Relaxed point defects in Cd2TiSn2O8 (C2/m)

Each is one defect in a periodic cell, named by the atoms that it adds and removes. Nearby atoms may have rearranged, and its site needn't be the most stable one. Unless it was free, the lattice is the bulk crystal's, which may come from another functional.

One interstitial Sn atom (Cd12O48Sn13Ti6, charge +3, atomic moments summing to 0.8 μB), loosely relaxed in r2SCAN:
79
Lattice="-3.2662 0 9.8658 -10.8189 0 -0.2914 -5.4095 -9.4733 -0.1457" pbc="T T T"
Sn -10.741 -4.689 -0.231
Sn -5.261 -7.853 -0.141
O -12.124 -3.224 -0.007
O -6.647 -6.364 0.133
O -6.675 -0.163 0.126
O -6.711 -9.46 0.314
O -12.053 -6.311 0.257
O -6.68 -3.03 0.364
Sn -8.218 -1.474 0.59
Cd -8.338 -6.29 1.531
O -15.823 -8.089 1.591
O -10.15 -1.446 1.573
O -10.334 -7.739 1.689
O -10.243 -4.984 1.718
O -4.886 -4.532 1.76
Cd -2.877 -3.21 1.805
O -4.779 -1.831 1.826
Ti -6.501 -9.363 2.191
Ti -11.664 -6.413 2.165
Ti -6.07 -3.235 2.363
Cd -14.89 -6.26 2.692
O -12.989 -4.972 2.652
O -7.605 -1.739 2.714
O -7.68 -8.087 2.798
O -12.989 -7.699 2.757
O -7.5 -4.51 2.776
Cd -14.502 -9.374 2.882
O -2.114 -1.378 2.907
Cd -9.491 -3.321 2.996
Cd -4.174 -0.02 3.018
O -16.595 -9.454 3.876
O -11.158 -6.29 4.109
O -5.733 -3.123 4.219
O -5.699 -6.316 4.421
O -11.113 -3.168 4.382
O -5.705 0.001 4.543
Sn -12.444 -4.692 4.622
Sn -12.401 -1.634 4.609
Sn -12.351 -7.9 4.735
Sn -6.985 -7.831 4.79
Sn -7.02 -4.817 4.774
Sn -6.98 -1.533 4.792
O -13.731 -3.143 4.902
O -13.728 -9.465 4.972
O -8.308 -6.336 5.098
O -13.679 -6.324 5.227
O -8.249 -3.162 5.261
O -2.851 -0.001 5.431
Cd -15.351 -9.462 6.533
O -17.283 -8.124 6.475
Cd -9.933 -6.336 6.563
O -11.895 -4.953 6.61
O -11.87 -1.352 6.594
O -11.835 -7.651 6.681
O -6.44 -4.525 6.725
Cd -4.528 -3.187 6.664
O -6.484 -1.797 6.766
Ti -13.237 -6.241 7.141
Ti -7.849 -9.465 7.16
Ti -7.802 -3.158 7.214
O -14.598 -7.654 7.613
Cd -16.501 -6.29 7.634
O -14.513 -4.887 7.642
Cd -11.081 -3.171 7.59
Cd -11.113 -9.438 7.743
O -9.176 -4.529 7.681
O -9.107 -1.804 7.724
O -9.076 -8.131 7.761
O -3.815 -1.361 7.804
O -12.785 -6.316 9.096
O -12.776 -0.13 9.095
O -7.354 -3.233 9.169
O -12.705 -9.416 9.269
O -12.667 -3.003 9.308
O -7.283 -6.306 9.418
Sn -14.274 -1.637 9.477
Sn -14.089 -7.953 9.568
Sn -8.661 -4.829 9.635
Sn -8.434 -1.554 9.686

O in place of one Cd atom (Cd11O49Sn12Ti6, charge +2), loosely relaxed in r2SCAN:
78
Lattice="-3.2662 0 9.8658 -10.8189 0 -0.2914 -5.4095 -9.4733 -0.1457" pbc="T T T"
Sn -10.766 -4.73 -0.247
Sn -10.766 -1.668 -0.245
O -6.669 -6.322 0.122
O -12.062 -3.22 0.106
O -6.717 -0.034 0.225
O -12.001 -6.452 0.33
O -6.644 -3.192 0.314
O -1.243 -0.035 0.514
Cd -13.808 -9.449 1.515
O -15.689 -8.129 1.525
Cd -8.265 -6.308 1.62
O -10.241 -5.118 1.731
Cd -2.967 -3.051 1.746
O -10.232 -1.357 1.721
O -4.861 -4.533 1.811
O -4.894 -1.847 1.801
O -10.417 -7.954 2.043
Ti -11.827 -6.159 2.234
Ti -6.193 -3.163 2.269
Ti -0.957 -0.001 2.429
O -13.091 -7.596 2.681
Cd -15.048 -6.327 2.699
O -13.003 -4.846 2.683
O -10.134 -9.022 2.819
O -7.506 -8.048 2.761
O -7.589 -4.502 2.786
Cd -9.521 -3.169 2.849
O -7.522 -1.765 2.774
O -2.03 -1.435 2.928
O -11.032 -9.221 3.864
O -16.621 -9.454 4.003
O -11.257 -6.255 4.134
O -5.766 -3.183 4.213
O -11.123 -3.149 4.362
O -5.764 -6.335 4.517
Sn -12.545 -7.814 4.641
Sn -12.457 -1.613 4.637
Sn -12.449 -4.612 4.738
Sn -7.01 -1.608 4.739
Sn -7.102 -7.863 4.788
Sn -7.058 -4.808 4.767
O -13.76 -3.128 5.008
O -8.179 -0.012 5.038
O -8.382 -6.314 5.088
O -13.746 -6.227 5.225
O -8.292 -3.151 5.292
O -2.906 -0.024 5.513
Cd -9.99 -0.022 6.435
O -17.344 -8.131 6.481
O -11.906 -7.71 6.577
Cd -9.96 -6.341 6.601
O -11.897 -1.388 6.639
O -11.906 -4.972 6.711
O -6.486 -4.482 6.742
O -6.432 -1.731 6.678
Cd -4.556 -3.171 6.767
Ti -13.24 -6.315 7.147
Ti -13.255 -0.049 7.115
Ti -7.855 -3.147 7.228
O -14.619 -7.715 7.502
Cd -16.567 -6.327 7.529
O -9.203 -8.14 7.743
O -14.601 -5.002 7.659
O -9.158 -4.5 7.689
O -9.155 -1.748 7.691
Cd -11.115 -3.135 7.836
O -3.769 -1.417 7.937
Cd -5.7 -0.012 7.989
O -12.827 -6.427 9.111
O -12.8 -0.028 9.061
O -7.378 -3.139 9.155
O -12.787 -9.465 9.267
O -12.729 -3.215 9.327
O -7.314 -6.321 9.369
Sn -14.154 -8.014 9.46
Sn -8.622 -7.858 9.707
Sn -8.622 -4.805 9.676
Sn -8.664 -1.543 9.697

O in place of one Cd atom (Cd11O49Sn12Ti6, charge -2), loosely relaxed in r2SCAN:
78
Lattice="-3.2662 0 9.8658 -10.8189 0 -0.2914 -5.4095 -9.4733 -0.1457" pbc="T T T"
Sn -10.844 -7.949 -0.273
Sn -5.401 -7.859 -0.14
Sn -5.471 -4.792 -0.125
O -12.187 -3.132 -0.071
Sn -5.424 -1.531 -0.145
O -6.757 -6.343 0.106
O -12.145 -6.317 0.205
O -6.729 -0.007 0.19
O -6.714 -3.164 0.368
O -1.251 -0.027 0.444
Cd -13.801 -9.469 1.495
O -15.705 -8.137 1.517
Cd -8.442 -6.137 1.48
O -10.305 -7.55 1.648
O -10.223 -1.366 1.628
O -10.395 -4.861 1.685
O -4.947 -4.577 1.848
Cd -2.974 -3.212 1.76
O -4.884 -1.879 1.799
Ti -11.601 -6.375 2.215
Ti -6.19 -3.067 2.348
Ti -1.005 -0.075 2.427
O -8.197 -9.054 2.585
O -12.611 -1.76 2.623
O -12.979 -7.699 2.677
Cd -14.94 -6.361 2.691
O -13.045 -4.971 2.682
O -7.456 -7.784 2.757
O -7.66 -4.492 2.804
O -7.561 -1.771 2.833
Cd -9.576 -3.107 2.892
O -16.694 -9.434 3.921
O -11.205 -6.308 4.134
O -5.8 -3.181 4.274
O -5.756 -6.299 4.475
O -11.105 -3.201 4.49
Sn -12.48 -4.69 4.633
Sn -12.46 -1.646 4.634
O -5.744 -0.005 4.629
Sn -12.446 -7.982 4.665
Sn -7.089 -4.786 4.745
Sn -7.033 -1.502 4.824
Sn -7.04 -7.834 4.858
O -13.772 -3.162 4.987
O -8.359 -6.322 5.147
O -8.409 -0.005 5.122
O -13.717 -6.351 5.184
O -8.303 -3.131 5.329
O -8.266 -9.467 5.371
O -17.298 -8.099 6.517
Cd -10.016 -6.333 6.58
O -11.965 -4.962 6.635
O -11.91 -1.372 6.622
Cd -10.001 -0.009 6.609
O -11.939 -7.671 6.674
Cd -4.612 -3.171 6.699
O -6.557 -4.55 6.752
O -6.521 -1.825 6.825
Ti -13.293 -6.322 7.112
Ti -7.876 -3.196 7.259
Ti -2.479 -0.037 7.396
O -14.623 -7.688 7.608
O -14.671 -4.964 7.565
O -9.2 -8.111 7.735
Cd -16.577 -6.314 7.681
O -9.239 -4.539 7.734
O -9.224 -1.811 7.744
Cd -11.163 -3.171 7.771
O -3.781 -1.389 7.864
Cd -5.729 -0.009 7.947
O -12.802 -0.009 9.019
O -12.865 -6.285 9.056
O -12.823 -3.213 9.207
O -7.448 -3.189 9.19
O -7.415 0.001 9.346
O -7.41 -6.297 9.402
Sn -14.188 -4.689 9.564
Sn -14.061 -1.649 9.569

O in place of one Cd atom (Cd11O49Sn12Ti6, charge +1, atomic moments summing to 0.9 μB), loosely relaxed in r2SCAN:
78
Lattice="-3.2662 0 9.8658 -10.8189 0 -0.2914 -5.4095 -9.4733 -0.1457" pbc="T T T"
Sn -10.774 -4.736 -0.24
Sn -10.774 -1.676 -0.242
O -6.679 -6.322 0.095
O -12.075 -3.23 0.101
O -6.718 -0.032 0.21
O -12.002 -6.465 0.337
O -6.647 -3.193 0.308
O -1.246 -0.031 0.508
Cd -13.809 -9.468 1.488
O -15.672 -8.132 1.502
Cd -8.239 -6.295 1.629
O -10.24 -5.137 1.729
O -10.244 -1.378 1.708
O -4.863 -4.554 1.805
Cd -2.964 -3.053 1.755
O -4.891 -1.862 1.786
O -10.386 -7.959 2.102
Ti -11.825 -6.167 2.245
Ti -6.363 -9.467 2.281
Ti -6.169 -3.143 2.275
O -13.072 -7.609 2.689
Cd -15.063 -6.348 2.677
O -12.999 -4.852 2.683
O -7.473 -8.025 2.769
O -7.59 -4.497 2.791
Cd -9.523 -3.172 2.841
O -7.511 -1.757 2.779
O -10.15 -9.045 2.854
O -2.055 -1.408 2.931
O -11.008 -9.216 3.94
O -16.605 -9.454 4.007
O -11.251 -6.251 4.147
O -5.761 -3.18 4.222
O -11.135 -3.145 4.355
O -5.752 -6.33 4.536
Sn -12.464 -1.599 4.624
Sn -12.546 -7.811 4.652
Sn -12.445 -4.619 4.738
Sn -7.025 -1.603 4.735
Sn -7.097 -7.865 4.786
Sn -7.055 -4.801 4.758
O -13.758 -3.131 4.998
O -8.192 -0.003 5.046
O -8.374 -6.311 5.097
O -13.752 -6.223 5.227
O -8.302 -3.147 5.291
O -2.908 -0.021 5.514
Cd -10.003 -0.026 6.424
O -17.348 -8.133 6.478
O -11.911 -7.702 6.587
Cd -9.957 -6.343 6.607
O -11.903 -1.401 6.63
O -11.909 -4.961 6.713
O -6.489 -4.472 6.734
O -6.438 -1.722 6.671
Cd -4.562 -3.164 6.755
Ti -13.242 -6.301 7.144
Ti -13.252 -0.058 7.115
Ti -7.863 -3.144 7.226
O -14.621 -7.71 7.489
Cd -16.575 -6.321 7.509
O -9.205 -8.144 7.743
O -14.606 -4.999 7.663
O -9.16 -4.498 7.69
O -9.154 -1.739 7.695
Cd -11.111 -3.129 7.852
O -3.771 -1.424 7.942
Cd -5.695 -0.012 7.992
O -12.799 -0.033 9.05
O -12.835 -6.428 9.105
O -7.378 -3.138 9.144
O -12.783 -9.457 9.265
O -12.738 -3.225 9.323
Sn -14.163 -8.019 9.438
O -7.314 -6.318 9.353
Sn -8.621 -7.857 9.701
Sn -8.624 -4.806 9.68
Sn -8.659 -1.539 9.703

O in place of one Cd atom (Cd11O49Sn12Ti6, charge -1, atomic moments summing to 0.9 μB), loosely relaxed in r2SCAN:
78
Lattice="-3.2662 0 9.8658 -10.8189 0 -0.2914 -5.4095 -9.4733 -0.1457" pbc="T T T"
Sn -10.823 -7.943 -0.272
Sn -5.392 -7.859 -0.139
Sn -5.47 -4.789 -0.122
Sn -5.409 -1.537 -0.138
O -12.176 -3.116 -0.042
O -6.741 -6.357 0.149
O -12.132 -6.312 0.208
O -6.711 -0.004 0.182
O -6.707 -3.166 0.371
O -1.243 -0.026 0.453
O -15.71 -8.153 1.537
Cd -8.45 -6.121 1.476
Cd -8.354 0 1.649
O -10.286 -7.54 1.657
O -10.397 -4.848 1.689
Cd -2.987 -3.217 1.744
O -10.277 -1.375 1.65
O -4.88 -1.87 1.814
O -4.944 -4.578 1.855
Ti -11.606 -6.357 2.207
O -8.3 -9.092 2.401
Ti -6.172 -3.083 2.35
Ti -0.894 -0.106 2.381
O -7.564 -7.952 2.743
O -12.975 -7.69 2.674
Cd -14.924 -6.356 2.702
O -13.042 -4.949 2.673
O -7.644 -4.519 2.801
O -7.575 -1.784 2.828
Cd -9.528 -3.13 2.902
O -1.941 -1.615 2.948
O -16.712 -9.427 3.896
O -11.212 -6.294 4.126
O -5.803 -3.189 4.274
O -5.793 -6.338 4.416
O -11.139 -3.168 4.408
Sn -12.485 -4.684 4.629
O -5.742 -0.008 4.637
Sn -12.446 -7.981 4.666
Sn -7.089 -4.796 4.749
Sn -12.454 -1.633 4.686
Sn -7.043 -1.503 4.821
Sn -7.043 -7.846 4.892
O -13.766 -3.148 4.986
O -8.363 -6.339 5.134
O -8.414 -0.004 5.112
O -13.721 -6.341 5.176
O -8.307 -3.147 5.326
O -8.268 -9.467 5.372
O -17.294 -8.102 6.541
Cd -10.023 -6.323 6.566
O -11.961 -4.94 6.625
O -11.894 -1.36 6.647
Cd -9.967 -0.009 6.648
O -11.94 -7.656 6.67
O -6.551 -4.571 6.748
Cd -4.616 -3.17 6.682
O -6.527 -1.838 6.82
Ti -13.29 -6.304 7.111
Ti -7.864 -3.208 7.266
Ti -2.473 -0.01 7.41
O -14.616 -7.673 7.615
O -14.663 -4.944 7.572
O -9.191 -8.105 7.738
Cd -16.563 -6.309 7.71
O -9.234 -4.555 7.742
Cd -11.146 -3.171 7.804
O -9.21 -1.822 7.753
O -3.782 -1.374 7.851
Cd -5.741 -0.007 7.912
O -12.805 -0.016 9.045
O -12.853 -6.27 9.054
O -12.814 -3.202 9.233
O -7.434 -3.2 9.197
O -7.405 -6.301 9.43
O -7.396 0 9.357
Sn -14.062 -1.648 9.538
Sn -14.18 -4.683 9.567

O in place of one Ti atom (Cd12O49Sn12Ti5, charge -2), loosely relaxed in r2SCAN:
78
Lattice="-3.2662 0 9.8658 -10.8189 0 -0.2914 -5.4095 -9.4733 -0.1457" pbc="T T T"
Sn -10.826 -4.659 -0.277
O -12.223 -3.198 -0.108
Sn -5.441 -1.501 -0.107
O -6.836 -9.469 -0.01
Sn -5.513 -7.903 -0.025
O -12.181 -9.469 0.058
O -12.114 -6.274 0.23
O -6.773 -6.289 0.192
O -6.687 -3.135 0.396
Cd -13.871 -9.465 1.5
O -15.507 -8.06 1.481
O -10.358 -7.684 1.652
Cd -8.366 -6.346 1.692
O -10.278 -4.944 1.7
Cd -2.973 -3.227 1.679
O -10.532 -1.633 1.652
O -4.91 -4.514 1.806
O -4.836 -1.78 1.865
Ti -11.637 -6.353 2.174
O -11.622 -0.796 2.179
Ti -6.225 -3.196 2.323
O -12.992 -4.942 2.649
O -12.92 -7.683 2.698
Cd -14.91 -6.35 2.658
O -12.727 -1.625 2.692
Cd -9.401 -9.461 2.848
O -7.542 -4.512 2.839
O -7.611 -1.78 2.778
O -7.771 -8.053 2.873
Cd -9.478 -3.23 2.965
O -11.16 -6.274 4.116
O -11.09 -9.469 4.292
O -5.762 -3.134 4.251
O -16.437 -9.461 4.364
O -5.683 -6.287 4.451
O -11.047 -3.194 4.458
Sn -12.444 -4.655 4.624
Sn -12.385 -7.934 4.67
Sn -6.944 -7.9 4.669
Sn -7 -4.805 4.841
Sn -12.27 -1.579 4.776
Sn -7.011 -1.5 4.751
O -13.685 -3.089 4.91
O -13.673 -9.449 4.995
O -13.675 -6.302 5.168
O -8.266 -6.321 5.151
O -8.262 -3.145 5.306
O -2.834 -0.036 5.462
Cd -15.408 -9.428 6.401
O -17.378 -8.024 6.494
Cd -9.941 -6.282 6.548
O -11.89 -7.647 6.641
O -11.937 -4.927 6.635
Cd -4.534 -3.137 6.645
O -6.468 -4.463 6.797
O -6.535 -1.75 6.76
O -11.906 -1.364 6.776
Ti -13.271 -6.265 7.107
Ti -7.86 -9.33 7.254
Ti -7.858 -3.054 7.255
O -14.649 -7.647 7.574
O -14.6 -4.926 7.577
O -9.165 -8.027 7.726
Cd -16.599 -6.281 7.675
O -9.25 -4.465 7.714
O -3.814 -1.364 7.731
Cd -11.131 -9.426 7.817
O -9.185 -1.751 7.75
Cd -11.183 -3.138 7.857
O -12.862 -6.304 9.046
O -12.887 -0.038 9.046
O -12.866 -9.45 9.222
O -7.457 -3.148 9.204
O -12.852 -3.093 9.299
O -7.453 -6.325 9.365
Sn -14.267 -1.584 9.438
Sn -14.153 -7.933 9.545
Sn -8.72 -4.809 9.67

O in place of one Ti atom (Cd12O49Sn12Ti5, charge -4), loosely relaxed in r2SCAN:
78
Lattice="-3.2662 0 9.8658 -10.8189 0 -0.2914 -5.4095 -9.4733 -0.1457" pbc="T T T"
Sn -10.903 -4.653 -0.283
O -12.334 -3.23 -0.191
O -12.235 -9.45 -0.007
Sn -5.522 -7.876 -0.044
O -6.887 -9.393 0.065
O -6.776 -6.245 0.151
O -12.145 -6.289 0.254
O -6.722 -3.142 0.356
Cd -13.857 -9.37 1.522
O -15.502 -7.944 1.452
Cd -8.364 -6.277 1.64
O -10.391 -7.699 1.659
O -10.309 -4.959 1.686
O -4.882 -1.748 1.7
O -10.951 -1.628 1.697
O -4.84 -4.455 1.789
Cd -2.911 -3.137 1.79
O -9.472 -1.783 1.8
Ti -11.627 -6.338 2.214
Ti -6.206 -3.032 2.293
Cd -14.92 -6.27 2.644
O -12.918 -7.672 2.728
O -12.983 -4.955 2.708
Cd -9.402 -9.442 2.818
O -7.509 -4.471 2.82
O -7.267 -1.637 2.849
O -7.818 -7.908 2.888
Cd -9.475 -3.402 3.168
O -2.555 -1.568 3.162
O -11.153 -6.266 4.153
O -5.694 -3.154 4.293
O -11.028 -9.407 4.395
O -11.13 -0.002 4.371
O -5.647 -6.304 4.491
O -11.151 -3.182 4.469
Sn -12.441 -1.565 4.596
Sn -12.389 -7.936 4.688
Sn -6.985 -7.875 4.676
Sn -12.489 -4.668 4.7
Sn -6.925 -4.782 4.789
Sn -6.898 -1.485 4.832
O -13.711 -3.168 5.149
O -8.244 -0.001 5.139
O -13.68 -6.336 5.198
O -8.241 -6.245 5.176
O -8.242 -3.119 5.261
O -8.309 -9.414 5.374
Cd -15.461 -9.451 6.27
O -17.348 -8.047 6.484
Cd -9.925 -6.299 6.561
O -11.903 -7.662 6.669
O -11.925 -4.981 6.688
O -11.982 -1.351 6.661
O -6.507 -4.461 6.788
Cd -4.571 -3.137 6.801
O -6.544 -1.758 6.821
Ti -13.276 -6.32 7.148
Ti -7.917 -3.127 7.226
Ti -7.862 -9.396 7.259
O -14.645 -7.684 7.56
Cd -16.619 -6.307 7.633
O -14.655 -5.004 7.581
O -9.164 -8.011 7.738
O -9.266 -4.461 7.706
O -9.277 -1.758 7.665
Cd -11.259 -3.103 7.798
O -3.86 -1.325 7.817
Cd -11.127 -9.411 7.86
O -12.894 -6.308 9.077
O -7.5 -3.109 9.122
O -12.927 -0.043 9.067
O -12.915 -9.434 9.163
O -12.972 -3.108 9.163
O -7.467 -6.287 9.312
Sn -14.195 -7.934 9.556
Sn -14.332 -1.559 9.556
Sn -8.77 -1.485 9.646
Sn -8.704 -4.767 9.702

O in place of one Ti atom (Cd12O49Sn12Ti5, charge -1, atomic moments summing to 0.9 μB), loosely relaxed in r2SCAN:
78
Lattice="-3.2662 0 9.8658 -10.8189 0 -0.2914 -5.4095 -9.4733 -0.1457" pbc="T T T"
Sn -10.818 -4.664 -0.264
O -12.188 -3.174 -0.083
Sn -5.426 -1.504 -0.109
Sn -5.469 -7.899 -0.007
O -12.161 -9.47 0.051
O -12.107 -6.268 0.231
O -6.752 -6.308 0.189
O -1.381 -0.029 0.228
O -6.677 -3.136 0.392
Cd -13.822 -9.443 1.516
O -15.487 -8.071 1.503
O -10.359 -7.673 1.645
Cd -2.983 -3.249 1.649
Cd -8.364 -6.349 1.675
O -10.276 -4.931 1.71
O -10.567 -1.567 1.708
O -4.916 -4.527 1.808
O -4.823 -1.79 1.863
Ti -11.637 -6.351 2.175
O -11.635 -0.748 2.177
Ti -6.226 -3.209 2.321
O -12.997 -4.93 2.641
O -12.914 -7.674 2.707
Cd -14.909 -6.351 2.676
Cd -9.449 -9.443 2.833
O -7.784 -8.07 2.847
O -7.537 -4.526 2.834
O -7.63 -1.791 2.779
O -1.886 -1.566 2.934
Cd -9.471 -3.249 2.993
O -11.165 -6.268 4.12
O -5.775 -3.136 4.25
O -11.11 -9.469 4.299
O -11.084 -3.173 4.434
O -11.071 -0.029 4.414
O -5.701 -6.308 4.454
Sn -6.984 -7.898 4.65
Sn -12.454 -4.664 4.615
Sn -12.392 -7.93 4.68
Sn -7.006 -4.81 4.838
Sn -12.32 -1.596 4.801
Sn -7.026 -1.503 4.75
O -13.713 -3.089 4.881
O -13.697 -9.446 4.982
O -13.685 -6.298 5.171
O -8.28 -6.328 5.152
O -8.273 -3.153 5.305
O -2.852 -0.043 5.465
Cd -15.399 -9.431 6.392
O -17.361 -8.05 6.456
O -11.888 -7.64 6.648
Cd -9.951 -6.287 6.552
O -11.946 -4.905 6.63
Cd -4.556 -3.134 6.638
O -6.473 -4.475 6.794
O -6.536 -1.755 6.757
O -11.896 -1.356 6.773
Ti -13.269 -6.242 7.108
Ti -7.859 -9.326 7.254
Ti -7.859 -3.068 7.254
O -14.65 -7.64 7.569
O -14.592 -4.905 7.587
Cd -16.587 -6.287 7.663
O -9.245 -4.476 7.714
O -3.822 -1.356 7.735
Cd -11.138 -9.43 7.826
O -9.176 -8.05 7.76
O -9.182 -1.755 7.75
Cd -11.162 -3.135 7.87
O -12.853 -6.298 9.045
O -12.867 -0.044 9.043
O -12.842 -9.446 9.234
O -7.444 -3.154 9.203
O -12.825 -3.09 9.336
O -7.439 -6.329 9.356
Sn -14.218 -1.596 9.416
Sn -14.146 -7.93 9.537
Sn -8.712 -4.811 9.669

O in place of one Ti atom (Cd12O49Sn12Ti5, charge -3, atomic moments summing to 0.9 μB), loosely relaxed in r2SCAN:
78
Lattice="-3.2662 0 9.8658 -10.8189 0 -0.2914 -5.4095 -9.4733 -0.1457" pbc="T T T"
Sn -10.881 -4.643 -0.264
O -12.298 -3.195 -0.149
O -12.205 -9.45 -0.039
Sn -5.512 -7.89 -0.028
O -6.86 -9.431 0.104
O -6.761 -6.261 0.132
O -12.133 -6.276 0.247
O -6.718 -3.142 0.336
Cd -13.807 -9.355 1.443
O -15.508 -7.997 1.478
O -10.394 -7.701 1.647
Cd -8.365 -6.302 1.608
O -10.295 -4.95 1.696
O -10.998 -1.886 1.707
O -4.91 -1.743 1.742
O -4.861 -4.463 1.772
Cd -2.94 -3.135 1.813
Ti -11.639 -6.353 2.195
Ti -6.22 -3.07 2.281
O -9.814 -1.536 2.255
Cd -14.924 -6.286 2.62
O -12.921 -7.671 2.721
O -12.988 -4.954 2.69
Cd -9.373 -9.444 2.814
O -7.501 -4.506 2.816
O -7.411 -1.699 2.787
O -7.802 -7.908 2.865
O -2.436 -1.528 3.112
Cd -9.457 -3.516 3.232
O -11.154 -6.259 4.143
O -5.716 -3.137 4.25
O -11.059 -9.425 4.338
O -11.134 -0.003 4.376
O -5.633 -6.305 4.492
O -11.155 -3.178 4.477
Sn -12.441 -1.56 4.621
Sn -12.381 -7.925 4.687
Sn -6.973 -7.876 4.654
Sn -12.492 -4.669 4.68
Sn -6.914 -4.787 4.802
Sn -6.944 -1.487 4.769
O -13.663 -9.457 4.978
O -13.728 -3.158 5.093
O -13.676 -6.325 5.204
O -8.229 -6.256 5.175
O -8.245 -3.135 5.255
O -8.314 -9.408 5.374
Cd -15.45 -9.44 6.282
O -17.349 -8.042 6.492
Cd -9.918 -6.302 6.556
O -11.883 -7.647 6.663
O -11.931 -4.95 6.686
Cd -4.586 -3.135 6.742
O -11.981 -1.356 6.677
O -6.485 -4.459 6.788
O -6.554 -1.748 6.77
Ti -13.265 -6.281 7.138
Ti -7.852 -9.363 7.239
Ti -7.91 -3.09 7.215
O -14.64 -7.659 7.557
Cd -16.604 -6.293 7.646
O -14.622 -4.957 7.6
O -9.25 -4.461 7.692
O -9.255 -1.751 7.671
Cd -11.135 -9.411 7.838
O -9.163 -8.029 7.76
Cd -11.249 -3.095 7.825
O -3.872 -1.326 7.761
O -12.874 -6.292 9.079
O -7.483 -3.109 9.124
O -12.909 -0.072 9.095
O -12.889 -9.437 9.177
O -7.45 -6.308 9.336
O -12.93 -3.06 9.287
Sn -14.166 -7.92 9.537
Sn -14.344 -1.546 9.462
Sn -8.695 -4.775 9.675
Sn -8.744 -1.494 9.663

O in place of one Sn atom (Cd12O49Sn11Ti6, charge -2), loosely relaxed in r2SCAN:
78
Lattice="-3.2662 0 9.8658 -10.8189 0 -0.2914 -5.4095 -9.4733 -0.1457" pbc="T T T"
Sn -10.922 -4.727 -0.282
Sn -10.851 -1.671 -0.231
O -7.081 -6.081 -0.141
Sn -5.41 -1.532 -0.125
O -12.217 -3.202 -0.016
O -12.154 -6.359 0.236
O -6.705 -0.015 0.243
O -6.736 -3.087 0.369
O -1.338 -0.172 0.566
Cd -8.318 -6.323 1.553
Cd -8.45 -0.005 1.57
O -15.671 -8.124 1.698
O -10.292 -7.67 1.686
O -10.376 -4.951 1.705
O -4.979 -4.611 1.749
O -10.31 -1.413 1.731
Cd -2.954 -3.151 1.836
O -4.877 -1.852 1.835
Ti -6.198 -9.302 2.162
Ti -11.629 -6.362 2.206
Ti -6.281 -3.191 2.275
O -12.93 -7.716 2.678
Cd -14.964 -6.34 2.737
O -13.077 -4.986 2.688
O -7.596 -8.059 2.818
O -7.629 -4.534 2.822
O -7.553 -1.792 2.79
Cd -9.549 -3.151 2.895
O -2.24 -1.358 2.988
Cd -4.059 -0.02 2.965
O -16.62 -9.471 3.993
O -11.194 -6.286 4.128
O -5.778 -3.188 4.216
O -11.207 -3.171 4.327
O -5.683 0.001 4.441
O -5.751 -6.321 4.559
Sn -12.492 -1.581 4.63
Sn -12.392 -7.957 4.666
Sn -12.516 -4.674 4.651
Sn -7.068 -7.892 4.819
Sn -7.06 -4.787 4.798
Sn -6.974 -1.535 4.764
O -13.791 -3.146 5.004
O -8.274 -0.01 5.083
O -13.687 -6.375 5.205
O -8.337 -6.321 5.175
O -8.284 -3.119 5.295
O -8.283 -9.451 5.436
Cd -9.949 -0.038 6.444
O -17.218 -8.143 6.506
Cd -9.981 -6.231 6.614
O -11.963 -4.943 6.638
O -11.869 -1.409 6.601
O -11.809 -7.69 6.666
O -6.5 -4.452 6.76
Cd -4.549 -3.056 6.799
O -6.49 -1.737 6.783
Ti -13.193 -6.341 7.151
Ti -7.846 -3.083 7.264
Cd -16.426 -6.295 7.387
Ti -13.022 -0.007 7.376
O -14.56 -7.739 7.556
O -14.619 -4.965 7.564
O -9.274 -4.389 7.637
O -9.157 -1.711 7.749
O -8.974 -7.96 7.787
Cd -11.196 -3.122 7.866
O -3.796 -1.258 7.939
Cd -11.01 -9.39 8.042
O -7.546 -6.315 8.854
O -8.15 -7.613 8.975
O -12.916 -6.351 9.056
O -12.536 -0.473 9.057
O -7.494 -3.238 9.186
O -12.788 -9.469 9.308
O -12.87 -3.259 9.262
Sn -14.141 -7.97 9.57
Sn -8.867 -4.853 9.649
